Relaxed structures from a DFT study of Au on Si's site next to interstitial O in Si (Fd-3m)

They can include metastable forms, forms that only their symmetry keeps from distorting, and reference structures, such as a clean host or a free molecule. Many lattices were held, and may come from another functional. Learned potentials proposed many of the starting structures, and made any amorphous part.

A supercell with the defect (1 Au, 1 O and 63 Si atoms, charge +1), relaxed in r2SCAN:
65
Lattice="10.8884 0 0 0 0 10.8885 0 -10.8885 0" pbc="T T T"
Si 8.866 -7.434 0.627
Si 8.847 -2.108 0.636
Si 0.654 -10.231 0.682
Si 6.146 -10.191 0.661
Si 3.398 -7.514 0.709
Si 6.082 -4.783 0.716
Si 0.772 -4.745 0.734
Si 3.444 -2.013 0.719
Si 4.78 -8.857 2.048
Si 10.206 -8.817 2.014
Si 7.515 -6.106 2.03
Si 10.214 -3.415 2.037
Si 7.475 -0.689 2.01
Si 2.06 -6.153 2.089
Si 4.741 -3.401 2.058
Si 2.024 -0.681 2.05
Si 3.385 -10.2 3.396
Si 8.842 -10.178 3.373
Si 0.652 -7.484 3.427
Si 6.146 -7.469 3.382
Si 8.852 -4.75 3.414
Si 3.397 -4.749 3.421
Si 0.661 -2.044 3.411
Si 6.081 -2.02 3.363
Si 4.768 -6.128 4.74
Si 7.415 -3.385 4.686
Si 10.185 -0.65 4.734
Si 2.024 -8.852 4.766
Si 7.472 -8.816 4.772
Si 10.195 -6.109 4.801
Si 2.04 -3.396 4.766
Si 4.741 -0.666 4.752
Si 8.641 -1.91 5.994
Si 0.661 -10.214 6.128
Si 6.079 -10.166 6.107
Si 3.443 -7.521 6.097
Si 0.818 -4.871 6.122
Si 6.097 -4.735 6.106
Si 3.391 -2.033 6.117
Si 8.842 -7.442 6.19
O 9.4 -2.926 7.02
Si 4.738 -8.861 7.486
Si 10.21 -8.842 7.497
Si 2.15 -6.187 7.49
Si 7.339 -6.131 7.514
Si 4.737 -3.391 7.472
Si 2.041 -0.681 7.479
Si 7.414 -0.602 7.469
Si 10.623 -3.69 7.781
Si 3.396 -10.225 8.832
Si 8.854 -10.222 8.833
Si 0.768 -7.539 8.827
Si 6.098 -2.025 8.816
Si 6.079 -7.523 8.869
Au 8.871 -4.867 8.944
Si 3.444 -4.78 8.863
Si 0.822 -2.034 8.958
Si 2.058 -8.892 10.236
Si 7.515 -8.837 10.188
Si 4.752 -6.153 10.239
Si 10.408 -6.149 10.234
Si 7.344 -3.429 10.213
Si 4.766 -0.659 10.21
Si 10.198 -0.715 10.194
Si 2.152 -3.406 10.271

A supercell with the defect (1 Au, 1 O and 63 Si atoms, charge +1), relaxed in HSE06:
65
Lattice="10.8884 0 0 0 0 10.8885 0 -10.8885 0" pbc="T T T"
Si 8.87 -7.428 0.622
Si 8.845 -2.115 0.63
Si 0.653 -10.232 0.684
Si 6.147 -10.19 0.662
Si 3.393 -7.517 0.711
Si 6.075 -4.789 0.719
Si 0.777 -4.742 0.738
Si 3.446 -2.011 0.721
Si 4.781 -8.857 2.049
Si 10.205 -8.814 2.011
Si 7.516 -6.107 2.028
Si 10.214 -3.416 2.035
Si 7.476 -0.691 2.008
Si 2.06 -6.153 2.092
Si 4.741 -3.401 2.06
Si 2.026 -0.681 2.05
Si 3.386 -10.2 3.397
Si 8.842 -10.176 3.371
Si 0.652 -7.487 3.429
Si 6.146 -7.469 3.381
Si 3.396 -4.751 3.422
Si 8.852 -4.752 3.414
Si 0.66 -2.043 3.408
Si 6.083 -2.021 3.365
Si 4.769 -6.128 4.739
Si 7.418 -3.386 4.687
Si 10.186 -0.647 4.733
Si 2.026 -8.853 4.766
Si 7.473 -8.813 4.774
Si 10.195 -6.111 4.801
Si 2.04 -3.395 4.764
Si 4.743 -0.666 4.751
Si 8.646 -1.912 5.996
Si 0.66 -10.212 6.128
Si 6.081 -10.168 6.106
Si 3.444 -7.523 6.096
Si 0.82 -4.876 6.12
Si 6.09 -4.73 6.103
Si 3.388 -2.031 6.115
Si 8.841 -7.436 6.197
O 9.403 -2.929 7.021
Si 4.739 -8.863 7.486
Si 10.21 -8.84 7.499
Si 2.153 -6.188 7.489
Si 7.321 -6.129 7.514
Si 4.732 -3.389 7.47
Si 2.041 -0.679 7.479
Si 7.416 -0.603 7.468
Si 10.631 -3.687 7.777
Si 3.396 -10.227 8.834
Si 8.853 -10.221 8.835
Si 0.772 -7.542 8.824
Si 6.09 -2.022 8.811
Si 6.073 -7.527 8.874
Au 8.87 -4.868 8.945
Si 3.442 -4.78 8.864
Si 0.825 -2.033 8.963
Si 2.059 -8.895 10.236
Si 7.517 -8.836 10.189
Si 4.746 -6.156 10.24
Si 10.425 -6.144 10.23
Si 7.326 -3.429 10.21
Si 4.768 -0.658 10.21
Si 10.198 -0.715 10.195
Si 2.156 -3.404 10.274

A supercell with the defect (1 Au, 1 O and 63 Si atoms, charge +1), relaxed in PBEsol:
65
Lattice="10.8884 0 0 0 0 10.8885 0 -10.8885 0" pbc="T T T"
Si 8.866 -7.425 0.619
Si 8.844 -2.115 0.634
Si 0.648 -10.231 0.681
Si 6.151 -10.19 0.66
Si 3.399 -7.518 0.712
Si 6.079 -4.783 0.723
Si 0.778 -4.742 0.735
Si 3.447 -2.006 0.719
Si 10.202 -8.812 2.01
Si 7.518 -6.104 2.03
Si 10.216 -3.415 2.035
Si 2.023 -0.678 2.048
Si 7.478 -0.692 2.009
Si 4.785 -8.859 2.05
Si 2.06 -6.157 2.092
Si 4.737 -3.399 2.061
Si 3.383 -10.197 3.395
Si 8.839 -10.173 3.37
Si 0.645 -7.482 3.429
Si 6.149 -7.467 3.381
Si 3.392 -4.745 3.423
Si 8.854 -4.749 3.415
Si 0.661 -2.041 3.408
Si 6.079 -2.017 3.362
Si 4.769 -6.125 4.737
Si 7.413 -3.386 4.683
Si 10.186 -0.644 4.729
Si 2.021 -8.849 4.764
Si 7.473 -8.813 4.776
Si 10.19 -6.108 4.805
Si 2.036 -3.392 4.766
Si 4.739 -0.664 4.751
Si 8.64 -1.904 5.986
Si 0.661 -10.212 6.126
Si 6.078 -10.166 6.106
Si 3.446 -7.522 6.092
Si 0.82 -4.873 6.121
Si 6.1 -4.737 6.107
Si 3.392 -2.033 6.116
Si 8.838 -7.44 6.197
O 9.404 -2.932 7.013
Si 4.735 -8.864 7.487
Si 10.21 -8.841 7.497
Si 2.156 -6.186 7.49
Si 7.339 -6.132 7.527
Si 4.739 -3.391 7.472
Si 2.037 -0.683 7.475
Si 7.414 -0.601 7.47
Si 10.623 -3.71 7.799
Si 3.392 -10.229 8.828
Si 8.855 -10.222 8.833
Si 0.773 -7.54 8.823
Si 6.102 -2.027 8.817
Si 6.075 -7.529 8.872
Au 8.862 -4.873 8.949
Si 3.448 -4.78 8.865
Si 0.822 -2.033 8.958
Si 2.058 -8.895 10.239
Si 7.518 -8.837 10.187
Si 4.753 -6.156 10.243
Si 10.412 -6.145 10.23
Si 7.346 -3.441 10.213
Si 4.77 -0.656 10.207
Si 10.194 -0.718 10.194
Si 2.157 -3.404 10.27

A supercell with the defect (1 Au, 1 O and 63 Si atoms, charge +1), relaxed in RPBE:
65
Lattice="10.8884 0 0 0 0 10.8885 0 -10.8885 0" pbc="T T T"
Si 8.868 -7.43 0.623
Si 8.843 -2.111 0.635
Si 0.649 -10.232 0.682
Si 6.149 -10.189 0.66
Si 3.396 -7.516 0.711
Si 6.077 -4.785 0.723
Si 0.779 -4.742 0.74
Si 3.448 -2.008 0.721
Si 4.783 -8.858 2.049
Si 10.203 -8.814 2.011
Si 7.518 -6.105 2.03
Si 10.213 -3.415 2.036
Si 2.023 -0.68 2.049
Si 7.478 -0.689 2.008
Si 2.06 -6.156 2.095
Si 4.738 -3.401 2.061
Si 3.384 -10.198 3.395
Si 8.838 -10.172 3.368
Si 0.648 -7.485 3.43
Si 6.148 -7.467 3.38
Si 8.854 -4.75 3.415
Si 3.393 -4.747 3.424
Si 0.659 -2.041 3.408
Si 6.08 -2.017 3.361
Si 4.768 -6.127 4.737
Si 7.413 -3.386 4.682
Si 10.186 -0.641 4.726
Si 2.023 -8.851 4.765
Si 7.473 -8.813 4.773
Si 10.192 -6.11 4.804
Si 2.037 -3.392 4.765
Si 4.74 -0.665 4.751
Si 8.639 -1.898 5.98
Si 0.66 -10.212 6.126
Si 6.078 -10.165 6.104
Si 3.447 -7.523 6.093
Si 0.824 -4.877 6.118
Si 6.095 -4.734 6.102
Si 3.39 -2.032 6.116
Si 8.837 -7.441 6.193
O 9.413 -2.924 7.011
Si 4.735 -8.865 7.488
Si 10.209 -8.841 7.496
Si 2.156 -6.188 7.49
Si 7.327 -6.139 7.511
Si 4.737 -3.39 7.472
Si 2.038 -0.681 7.477
Si 7.413 -0.599 7.468
Si 10.637 -3.704 7.793
Si 3.392 -10.228 8.831
Si 8.854 -10.222 8.833
Si 0.773 -7.544 8.823
Si 6.096 -2.022 8.814
Si 6.075 -7.529 8.873
Si 3.446 -4.78 8.865
Au 8.861 -4.878 8.955
Si 0.826 -2.031 8.963
Si 2.058 -8.896 10.239
Si 7.518 -8.837 10.188
Si 4.751 -6.156 10.242
Si 10.424 -6.156 10.241
Si 7.333 -3.426 10.22
Si 4.768 -0.656 10.208
Si 10.195 -0.717 10.195
Si 2.158 -3.405 10.274
